Relaxed structures from a DFT study of an O vacancy in a stack of monoclinic HfO2(010) between W(110) electrodes with 5.6 more O per nm²

They can include metastable forms and reference structures, such as a clean host or a free molecule. Learned potentials proposed many of the starting structures, and made any amorphous part.

A periodic cell (Hf56O123W75), relaxed in r2SCAN:
254
Lattice="10.59 0 0 -1.6816 10.0883 0 -0.566 0.2273 30.3975" pbc="T T T"
W 2.51 0.906 0.045
W 5.677 6.889 0.002
W 10.458 0.09 0.129
W 2.662 3.527 0.066
W 0.259 5.517 0.089
W 3.058 8.842 0.071
W 6.394 0.479 2.142
W 4.445 7.884 2.148
W 9.099 1.152 2.22
W 3.956 2.494 2.23
W 6.652 3.165 2.166
W 9.353 3.831 2.212
W 1.451 4.504 2.25
W 4.184 5.187 2.195
W 6.885 5.856 2.171
W -1.011 6.539 2.207
W 7.151 8.547 2.186
W 1.988 9.881 2.202
W 1.213 1.831 2.265
W 1.689 7.187 2.251
W -0.727 9.222 2.251
W 5.161 1.485 4.395
W 7.863 2.152 4.437
W 2.7 3.5 4.44
W 5.422 4.169 4.416
W 2.962 6.19 4.417
W 5.667 6.856 4.422
W 8.379 7.533 4.449
W 3.219 8.888 4.417
W 5.921 9.547 4.429
W 10.311 0.136 4.466
W 2.425 0.809 4.454
W -0.031 2.834 4.459
W 8.131 4.849 4.45
W 0.234 5.511 4.493
W 0.492 8.204 4.459
W 3.911 2.476 6.624
W 4.181 5.153 6.639
W 2.028 9.889 6.631
W 6.379 0.455 6.68
W 9.097 1.149 6.71
W 1.204 1.816 6.662
W 6.638 3.168 6.654
W 9.345 3.836 6.741
W 1.452 4.494 6.677
W 6.91 5.844 6.656
W 1.75 7.201 6.679
W 4.435 7.854 6.666
W 7.151 8.546 6.69
W -0.749 9.197 6.718
W -1.002 6.51 6.764
W 2.407 0.776 8.835
W 5.128 1.547 8.833
W 5.321 4.183 8.778
W 5.609 6.902 8.778
W 0.626 8.256 8.762
W 5.85 9.603 8.834
W 10.327 0.161 8.89
W 7.754 2.137 8.904
W 2.66 3.38 8.902
W 0.379 5.503 8.95
W 2.924 6.06 8.857
W -0.015 2.85 8.964
W 8.042 4.809 8.984
W 8.218 7.499 9.014
W 3.184 8.822 8.965
O -0.465 7.16 10.126
O 4.908 8.318 10.203
O -0.757 4.484 10.298
O 4.741 5.704 10.384
O 8.185 8.95 10.512
O 7.817 0.742 10.611
O 7.788 3.394 10.627
O -0.263 1.526 10.666
O 1.835 5.872 10.682
O 7.69 6.216 10.709
O 5.074 0.942 10.784
O 2.06 8.512 10.754
O 2.391 0.683 10.864
O 2.987 3.343 10.955
Hf 6.559 2.068 11.619
Hf 1.421 2.222 11.677
Hf 5.964 7.136 11.674
Hf 0.726 7.24 11.795
Hf 9.343 0.094 12.024
Hf 8.446 4.815 12.056
Hf 3.164 4.964 12.075
Hf 2.235 10.103 12.15
O 6.042 8.908 12.655
O 6.723 3.858 12.768
O 0.655 8.895 12.903
O -0.677 6.225 12.976
O 4.636 6.324 13.02
O 0.138 1.276 13.158
O 5.393 1.273 13.231
O 8.026 1.336 13.167
O 1.968 6.298 13.249
O 7.251 6.276 13.216
O 2.727 1.355 13.284
O 9.486 3.782 13.459
O 3.317 8.869 13.463
O 8.551 8.924 13.496
O 4.058 3.892 13.579
Hf 0.558 4.889 14.191
Hf 5.808 4.922 14.246
Hf 4.996 9.951 14.181
Hf -0.357 9.996 14.28
Hf 8.517 7.217 14.649
Hf 9.359 2.131 14.681
Hf 4.061 2.164 14.721
Hf 3.244 7.224 14.69
O 0.55 3.176 15.29
O -0.359 8.239 15.346
O 4.995 8.235 15.297
O 5.8 3.21 15.358
O 7.937 0.749 15.681
O 2.636 0.755 15.746
O -0.867 5.798 15.732
O 1.788 5.795 15.71
O 7.081 5.801 15.715
O 5.301 0.738 15.797
O -0.02 0.76 15.801
O 4.436 5.817 15.761
O 8.461 3.204 16.134
O 7.61 8.243 16.14
O 2.315 8.252 16.137
O 3.163 3.2 16.205
Hf 6.717 2.13 16.827
Hf 0.568 7.175 16.817
Hf 5.878 7.184 16.831
Hf 1.419 2.15 16.853
Hf 8.452 4.939 17.248
Hf 3.154 4.948 17.266
Hf 2.321 9.983 17.27
Hf 7.61 9.969 17.272
O 1.405 3.896 17.908
O 6.718 3.88 17.913
O 0.579 8.92 17.917
O 5.866 8.93 17.907
O 0.133 1.268 18.306
O 5.43 1.281 18.302
O -0.717 6.315 18.275
O 4.587 6.321 18.284
O 2.779 1.281 18.375
O 8.077 1.274 18.367
O 1.936 6.334 18.361
O 7.232 6.326 18.367
O 9.349 3.877 18.741
O 4.057 3.892 18.759
O 3.228 8.93 18.752
O 8.506 8.923 18.759
Hf 0.497 4.924 19.415
Hf 5.805 4.922 19.417
Hf -0.327 9.966 19.42
Hf 4.966 9.978 19.425
Hf 4.057 2.148 19.857
Hf 9.353 2.149 19.866
Hf 3.217 7.196 19.85
Hf 8.508 7.19 19.863
O 0.499 3.184 20.496
O 5.795 3.192 20.518
O -0.338 8.232 20.504
O 4.968 8.243 20.508
O 2.634 0.737 20.874
O 7.929 0.747 20.896
O 1.786 5.803 20.854
O 7.08 5.811 20.88
O -0.018 0.755 20.996
O 5.284 0.757 20.976
O -0.857 5.794 20.952
O 4.441 5.809 20.954
O 3.126 3.188 21.31
O 8.429 3.195 21.328
O 2.309 8.245 21.334
O 7.619 8.243 21.366
Hf 1.408 2.119 22.016
Hf 6.708 2.134 22.026
Hf 0.579 7.175 22
Hf 5.876 7.203 22.015
Hf 3.155 4.931 22.408
Hf 8.448 4.936 22.446
Hf 2.332 9.975 22.452
Hf 7.606 9.975 22.485
O 1.418 3.87 23.06
O 6.718 3.872 23.106
O 0.577 8.908 23.126
O 5.866 8.928 23.137
O 0.125 1.237 23.549
O 2.777 1.276 23.485
O 5.429 1.268 23.516
O -0.716 6.337 23.467
O 1.953 6.329 23.481
O 4.598 6.341 23.474
O 8.062 1.269 23.568
O 7.243 6.33 23.553
O 4.082 3.893 23.855
O 9.346 3.858 23.877
O 3.236 8.918 23.934
O 8.484 8.911 24.001
Hf 0.507 4.924 24.535
Hf 5.818 4.956 24.565
Hf -0.345 9.904 24.59
Hf 4.942 9.947 24.649
Hf 3.981 2.186 25.003
Hf 3.258 7.161 25.028
Hf 9.279 2.157 25.077
Hf 8.521 7.173 25.117
O 0.395 3.214 25.637
O 5.631 3.312 25.749
O 4.945 8.238 25.796
O -0.383 8.263 25.836
O 1.856 5.768 25.93
O 2.538 0.78 25.952
O 7.143 5.77 26.05
O 7.82 0.773 26.105
O -0.798 5.775 26.067
O 4.495 5.802 26.13
O 5.177 0.894 26.282
O 2.948 3.222 26.352
O 8.204 3.259 26.371
O 2.268 8.311 26.394
O -0.197 0.862 26.497
O 7.5 8.262 26.577
Hf 0.767 7.011 27.141
Hf 6.568 2.342 27.244
Hf 5.951 6.99 27.211
Hf 1.223 2.338 27.284
Hf 2.032 10.008 27.436
Hf 3.488 4.714 27.691
Hf 8.839 4.778 27.706
Hf 7.355 9.958 27.665
O -0.524 3.17 28.29
O 2.306 1.045 28.448
O 2.426 6.35 28.402
O 1.91 3.792 28.498
O -0.245 5.942 28.489
O 7.487 1.056 28.64
O 4.794 3.048 28.553
O 7.651 6.343 28.646
O 1.011 8.571 28.611
O 7.292 3.712 28.71
O 5.056 5.779 28.691
O 5.757 8.453 28.695
O -1.819 9.023 29.018
O 3.374 10.25 29.029
W -0.532 2.992 30.275
W -0.105 8.477 30.334
W 5.436 9.81 30.282
W 4.604 1.773 30.354
W 7.442 2.354 30.38
W 4.828 4.393 30.355
W 7.583 5.044 30.376
W 2.384 6.424 30.39
W 7.86 7.672 30.361

A periodic cell (Hf56O123W75), relaxed in r2SCAN:
254
Lattice="10.59 0 0 -1.6816 10.0883 0 -0.566 0.2273 30.3975" pbc="T T T"
W 2.482 0.903 0.038
W 5.642 6.88 0.006
W 10.434 0.091 0.126
W 2.632 3.522 0.057
W 0.227 5.513 0.086
W 3.026 8.834 0.071
W 6.352 0.474 2.144
W 9.059 1.149 2.205
W 3.92 2.489 2.227
W 6.609 3.163 2.165
W 9.313 3.825 2.2
W 1.414 4.499 2.244
W 4.139 5.181 2.199
W 6.843 5.853 2.16
W -1.051 6.534 2.197
W 1.647 7.186 2.25
W 4.401 7.881 2.151
W 7.11 8.543 2.18
W -0.767 9.216 2.241
W 1.95 9.881 2.198
W 1.178 1.828 2.26
W 5.11 1.484 4.402
W 7.814 2.148 4.424
W -0.073 2.826 4.448
W 5.376 4.168 4.421
W 8.081 4.843 4.442
W 2.91 6.181 4.418
W 5.612 6.85 4.412
W 8.324 7.525 4.436
W 0.45 8.201 4.448
W 3.172 8.881 4.426
W 5.875 9.547 4.415
W 10.273 0.13 4.457
W 2.385 0.806 4.454
W 2.654 3.498 4.451
W 0.18 5.503 4.481
W 3.873 2.491 6.639
W 4.378 7.864 6.64
W 1.974 9.897 6.64
W 6.34 0.461 6.684
W 9.046 1.143 6.671
W 1.162 1.813 6.673
W 6.572 3.157 6.654
W 9.289 3.822 6.719
W 1.401 4.473 6.669
W 4.122 5.162 6.66
W 6.845 5.847 6.653
W -1.05 6.509 6.73
W 1.654 7.2 6.663
W 7.085 8.516 6.662
W -0.796 9.189 6.703
W 10.219 0.111 8.77
W 2.408 0.812 8.8
W 2.755 6.102 8.797
W 5.533 6.893 8.786
W 0.574 8.243 8.805
W 5.863 9.595 8.837
W 5.076 1.547 8.884
W 7.762 2.136 8.881
W -0.051 2.826 8.948
W 5.263 4.187 8.88
W 7.931 4.811 8.862
W 0.19 5.45 8.934
W 3.151 8.833 8.93
W 2.623 3.485 8.964
W 8.226 7.506 9.063
O -0.336 7.052 10.23
O 4.914 8.321 10.194
O 7.791 0.753 10.629
O -0.278 1.264 10.604
O 7.944 3.401 10.563
O -0.25 4.305 10.63
O 5.387 5.648 10.577
O 7.933 6.066 10.578
O 2.003 8.637 10.671
O 2.382 0.654 10.848
O 5.076 0.983 10.809
O 2.589 6.277 10.857
O 7.857 8.533 10.904
O 2.491 3.562 11.127
Hf 1.324 2.066 11.595
Hf 6.593 2.128 11.601
Hf 6.309 7.256 11.611
Hf 3.804 4.958 11.68
Hf 0.989 7.144 11.811
Hf 8.665 4.781 11.991
Hf 7.617 10.159 12.072
Hf 2.262 10.099 12.157
O 6.932 3.86 12.784
O 6.031 8.952 12.761
O 0.722 8.824 12.903
O -0.565 6.249 13.013
O 4.796 6.362 13.05
O 0.166 1.242 13.152
O 5.443 1.255 13.22
O 8.075 1.377 13.199
O 7.415 6.292 13.157
O 2.742 1.369 13.255
O 2.03 5.989 13.28
O -0.851 3.74 13.389
O 4.225 3.85 13.423
O 3.323 8.83 13.447
O 8.586 8.957 13.57
Hf 5.933 4.948 14.189
Hf 5.015 9.957 14.205
Hf -0.285 9.971 14.274
Hf 0.524 5.012 14.377
Hf 3.324 7.145 14.625
Hf 8.576 7.246 14.632
Hf 9.436 2.133 14.67
Hf 4.139 2.211 14.673
O 0.671 3.182 15.255
O 5.865 3.232 15.34
O 5.009 8.237 15.321
O -0.292 8.232 15.363
O 2.701 0.758 15.73
O 7.994 0.758 15.694
O -0.781 5.79 15.736
O 4.515 5.789 15.748
O 7.166 5.83 15.686
O 0.047 0.781 15.796
O 5.35 0.776 15.788
O 1.861 5.83 15.781
O 8.532 3.238 16.099
O 2.394 8.254 16.117
O 7.663 8.253 16.146
O 3.232 3.224 16.171
Hf 1.501 2.15 16.845
Hf 6.773 2.146 16.806
Hf 5.929 7.197 16.813
Hf 0.665 7.231 16.862
Hf 2.398 9.992 17.241
Hf 8.495 4.945 17.267
Hf 3.228 4.957 17.265
Hf 7.665 9.982 17.266
O 1.472 3.902 17.903
O 6.783 3.89 17.908
O 0.655 8.949 17.93
O 5.927 8.936 17.91
O 0.195 1.281 18.3
O 5.496 1.291 18.289
O -0.662 6.326 18.267
O 4.645 6.331 18.279
O 2.845 1.297 18.362
O 8.136 1.289 18.363
O 1.998 6.343 18.384
O 7.287 6.33 18.366
O 9.406 3.884 18.734
O 3.286 8.941 18.747
O 4.122 3.895 18.753
O 8.567 8.935 18.754
Hf 0.555 4.93 19.409
Hf 5.856 4.933 19.416
Hf -0.277 9.987 19.423
Hf 5.022 9.987 19.414
Hf 4.112 2.154 19.852
Hf 9.402 2.155 19.863
Hf 3.271 7.212 19.854
Hf 8.558 7.206 19.86
O 0.547 3.192 20.493
O 5.847 3.2 20.512
O -0.289 8.243 20.499
O 5.018 8.254 20.509
O 2.682 0.748 20.871
O 7.977 0.755 20.894
O -0.812 5.802 20.944
O 1.831 5.808 20.861
O 7.125 5.821 20.879
O 0.028 0.763 20.992
O 5.33 0.765 20.973
O 4.488 5.815 20.95
O 3.171 3.195 21.303
O 8.472 3.203 21.32
O 2.352 8.252 21.333
O 7.663 8.252 21.364
Hf 1.451 2.128 22.015
Hf 6.749 2.139 22.023
Hf 0.618 7.178 21.997
Hf 5.918 7.208 22.015
Hf 3.192 4.938 22.404
Hf 8.486 4.945 22.438
Hf 2.371 9.983 22.447
Hf 7.643 9.984 22.48
O 1.456 3.874 23.059
O 6.753 3.877 23.101
O 0.613 8.912 23.12
O 5.902 8.932 23.138
O 0.159 1.24 23.543
O 2.812 1.279 23.481
O 5.462 1.271 23.513
O -0.683 6.342 23.46
O 1.985 6.333 23.482
O 4.629 6.346 23.471
O 8.095 1.273 23.561
O 7.275 6.334 23.551
O 4.111 3.895 23.85
O 9.378 3.861 23.868
O 3.263 8.921 23.933
O 8.512 8.914 23.996
Hf 0.533 4.927 24.53
Hf 5.844 4.955 24.559
Hf -0.317 9.903 24.58
Hf 4.967 9.946 24.643
Hf 4 2.19 25.005
Hf 3.279 7.163 25.031
Hf 9.298 2.164 25.073
Hf 8.54 7.18 25.117
O 0.413 3.217 25.633
O 5.647 3.314 25.744
O 4.959 8.243 25.804
O -0.367 8.267 25.834
O 1.876 5.767 25.932
O 2.548 0.783 25.95
O 7.161 5.771 26.048
O 7.83 0.78 26.099
O -0.781 5.775 26.059
O 4.513 5.801 26.126
O 5.184 0.897 26.287
O 2.96 3.222 26.347
O 8.214 3.262 26.357
O 2.279 8.311 26.393
O -0.192 0.868 26.499
O 7.508 8.265 26.571
Hf 0.775 7.009 27.14
Hf 6.577 2.343 27.239
Hf 5.963 6.983 27.212
Hf 1.23 2.337 27.28
Hf 2.037 10.005 27.435
Hf 3.485 4.718 27.686
Hf 8.841 4.779 27.696
Hf 7.356 9.964 27.657
O -0.529 3.168 28.282
O 2.31 1.045 28.448
O 2.419 6.351 28.401
O 4.789 3.049 28.548
O 1.902 3.798 28.486
O -0.256 5.953 28.485
O 7.474 1.044 28.634
O 7.644 6.338 28.633
O 1 8.572 28.61
O 7.292 3.71 28.696
O 5.048 5.78 28.688
O 5.782 8.435 28.719
O -1.841 9.022 29.011
O 3.369 10.234 29.037
W 4.579 1.776 30.35
W -0.552 2.993 30.266
W 7.821 7.67 30.336
W -0.138 8.473 30.327
W 5.395 9.813 30.28
W 7.402 2.349 30.379
W 4.803 4.389 30.354
W 7.558 5.039 30.364
W 2.361 6.421 30.389

A periodic cell (Hf56O123W75), relaxed in r2SCAN:
254
Lattice="10.59 0 0 -1.6816 10.0883 0 -0.566 0.2273 30.3975" pbc="T T T"
W 2.477 0.897 0.039
W 5.63 6.869 0.015
W 10.43 0.089 0.128
W 2.633 3.516 0.057
W 0.214 5.506 0.086
W 3.025 8.824 0.071
W 6.342 0.468 2.148
W 9.05 1.143 2.206
W 3.91 2.481 2.23
W 6.599 3.155 2.161
W 9.301 3.819 2.199
W 1.405 4.491 2.243
W 4.13 5.171 2.206
W 6.834 5.848 2.158
W -1.062 6.53 2.197
W 1.637 7.178 2.245
W 4.39 7.874 2.154
W 7.099 8.539 2.178
W -0.78 9.208 2.24
W 1.941 9.875 2.197
W 1.169 1.821 2.26
W 2.379 0.793 4.448
W 5.104 1.48 4.404
W 7.801 2.14 4.426
W -0.083 2.816 4.444
W 5.363 4.16 4.426
W 8.066 4.83 4.44
W 2.899 6.172 4.418
W 5.607 6.84 4.418
W 8.314 7.517 4.436
W 0.444 8.193 4.443
W 3.161 8.87 4.427
W 5.865 9.536 4.416
W 10.262 0.122 4.462
W 2.642 3.486 4.457
W 0.173 5.496 4.47
W 3.863 2.486 6.644
W 4.364 7.858 6.634
W 1.971 9.897 6.627
W 6.331 0.456 6.69
W 9.02 1.119 6.677
W 1.144 1.811 6.68
W 6.567 3.153 6.675
W 9.273 3.813 6.689
W 1.388 4.484 6.666
W 4.107 5.151 6.669
W 6.831 5.839 6.659
W -1.062 6.505 6.707
W 1.64 7.178 6.664
W 7.07 8.509 6.679
W -0.81 9.181 6.708
W 10.202 0.067 8.827
W 2.417 0.805 8.8
W -0.048 2.752 8.826
W 2.739 6.095 8.831
W 5.495 6.872 8.775
W 0.602 8.261 8.795
W 5.064 1.539 8.902
W 7.773 2.135 8.899
W 5.263 4.185 8.884
W 8.012 4.788 8.887
W 3.168 8.832 8.904
W 5.832 9.591 8.869
W 2.598 3.493 8.983
W 0.131 5.42 8.997
W 8.266 7.437 9.012
O -0.535 7.339 10.155
O 4.896 8.306 10.216
O 7.761 0.777 10.632
O -0.282 1.353 10.583
O 8.192 3.419 10.595
O 5.395 5.635 10.568
O 7.894 6.135 10.618
O 1.979 8.591 10.617
O 7.8 8.737 10.655
O 2.372 0.592 10.829
O 5.052 1.078 10.843
O 2.648 6.284 10.871
O 2.529 3.539 11.132
O 0.005 5.104 11.069
Hf 1.373 2.035 11.574
Hf 6.624 2.178 11.634
Hf 6.285 7.267 11.585
Hf 3.822 4.948 11.692
Hf 0.894 6.985 11.698
Hf 8.712 4.916 12.047
Hf 9.312 0.11 12.059
Hf 2.275 10.019 12.122
O 6.897 3.915 12.735
O 6.071 8.968 12.738
O 0.731 8.758 12.87
O 4.804 6.375 13.023
O 0.194 1.258 13.134
O 2.788 1.317 13.222
O 5.486 1.251 13.217
O 8.103 1.406 13.183
O 7.397 6.332 13.159
O -0.618 6.353 13.195
O 2.017 5.97 13.271
O 9.701 3.781 13.433
O 4.221 3.852 13.439
O 3.358 8.832 13.434
O 8.598 8.958 13.515
Hf 5.931 4.958 14.193
Hf -0.25 9.933 14.224
Hf 5.038 9.957 14.199
Hf 0.527 5.03 14.395
Hf 3.308 7.145 14.603
Hf 8.587 7.256 14.637
Hf 9.461 2.147 14.673
Hf 4.157 2.191 14.655
O 0.692 3.185 15.247
O 5.888 3.229 15.321
O 5.011 8.234 15.307
O -0.305 8.263 15.396
O 2.719 0.756 15.707
O 8.01 0.766 15.681
O 4.513 5.794 15.728
O 7.176 5.835 15.683
O 0.064 0.783 15.786
O 5.37 0.771 15.784
O -0.766 5.805 15.792
O 1.867 5.838 15.786
O 8.551 3.237 16.114
O 2.391 8.259 16.098
O 7.657 8.271 16.148
O 3.255 3.214 16.165
Hf 1.517 2.14 16.826
Hf 6.786 2.151 16.799
Hf 5.933 7.209 16.803
Hf 0.665 7.235 16.868
Hf 2.407 9.992 17.231
Hf 3.235 4.951 17.252
Hf 8.505 4.951 17.273
Hf 7.679 9.992 17.256
O 1.479 3.9 17.892
O 6.783 3.894 17.902
O 5.93 8.944 17.904
O 0.672 8.95 17.939
O 0.208 1.285 18.297
O 5.504 1.294 18.285
O -0.652 6.336 18.294
O 4.651 6.33 18.268
O 2.856 1.296 18.354
O 8.145 1.294 18.36
O 2.006 6.341 18.382
O 7.293 6.336 18.366
O 9.413 3.889 18.74
O 3.297 8.94 18.737
O 4.126 3.899 18.754
O 8.575 8.94 18.752
Hf 0.569 4.928 19.403
Hf 5.862 4.936 19.408
Hf -0.269 9.989 19.418
Hf 5.03 9.99 19.405
Hf 4.12 2.156 19.843
Hf 3.279 7.213 19.846
Hf 9.411 2.156 19.858
Hf 8.568 7.208 19.856
O 0.558 3.192 20.491
O 5.855 3.202 20.507
O -0.285 8.25 20.506
O 5.025 8.256 20.505
O 2.69 0.75 20.868
O 7.984 0.755 20.891
O -0.803 5.803 20.95
O 1.839 5.808 20.86
O 4.495 5.818 20.947
O 7.132 5.821 20.877
O 0.035 0.765 20.993
O 5.337 0.766 20.971
O 3.179 3.195 21.302
O 8.479 3.202 21.319
O 2.358 8.252 21.328
O 7.667 8.253 21.364
Hf 1.459 2.128 22.01
Hf 6.755 2.139 22.016
Hf 0.624 7.177 21.991
Hf 5.923 7.208 22.008
Hf 3.198 4.939 22.398
Hf 8.492 4.947 22.431
Hf 2.378 9.982 22.441
Hf 7.649 9.985 22.474
O 1.462 3.874 23.058
O 6.758 3.876 23.098
O 0.622 8.911 23.12
O 5.908 8.929 23.14
O 0.165 1.24 23.543
O 2.819 1.276 23.479
O 5.469 1.269 23.513
O -0.678 6.345 23.463
O 1.991 6.332 23.482
O 4.634 6.347 23.47
O 7.281 6.333 23.549
O 8.101 1.272 23.558
O 4.117 3.894 23.848
O 9.384 3.863 23.864
O 3.27 8.919 23.933
O 8.519 8.915 23.994
Hf 0.539 4.928 24.525
Hf 5.848 4.953 24.551
Hf -0.311 9.901 24.574
Hf 4.973 9.943 24.638
Hf 4.007 2.189 24.999
Hf 3.283 7.162 25.029
Hf 9.304 2.165 25.063
Hf 8.544 7.179 25.111
O 0.417 3.219 25.631
O 5.652 3.314 25.743
O 4.958 8.246 25.818
O -0.365 8.267 25.834
O 1.88 5.766 25.933
O 2.549 0.785 25.95
O 7.162 5.771 26.044
O 7.834 0.781 26.095
O -0.778 5.774 26.058
O 4.516 5.799 26.125
O 5.185 0.896 26.29
O 2.965 3.223 26.343
O 8.219 3.26 26.353
O 2.278 8.309 26.393
O -0.186 0.868 26.493
O 7.507 8.265 26.57
Hf 0.774 7.006 27.137
Hf 6.582 2.337 27.233
Hf 5.969 6.975 27.209
Hf 1.241 2.333 27.27
Hf 2.036 10.002 27.433
Hf 7.366 9.969 27.648
Hf 3.484 4.718 27.682
Hf 8.847 4.771 27.692
O -0.524 3.16 28.28
O 2.308 1.038 28.449
O 2.414 6.345 28.402
O 1.906 3.789 28.485
O -0.255 5.949 28.485
O 7.474 1.03 28.629
O 4.787 3.043 28.551
O 7.649 6.325 28.624
O 0.999 8.567 28.612
O 7.294 3.701 28.695
O 5.047 5.776 28.687
O 5.84 8.403 28.768
O -1.843 9.023 29.005
O 3.371 10.222 29.036
W 4.573 1.766 30.346
W -0.554 2.986 30.259
W 7.807 7.666 30.31
W -0.149 8.466 30.323
W 5.382 9.813 30.286
W 7.401 2.342 30.379
W 4.793 4.378 30.352
W 7.554 5.033 30.359
W 2.355 6.413 30.389
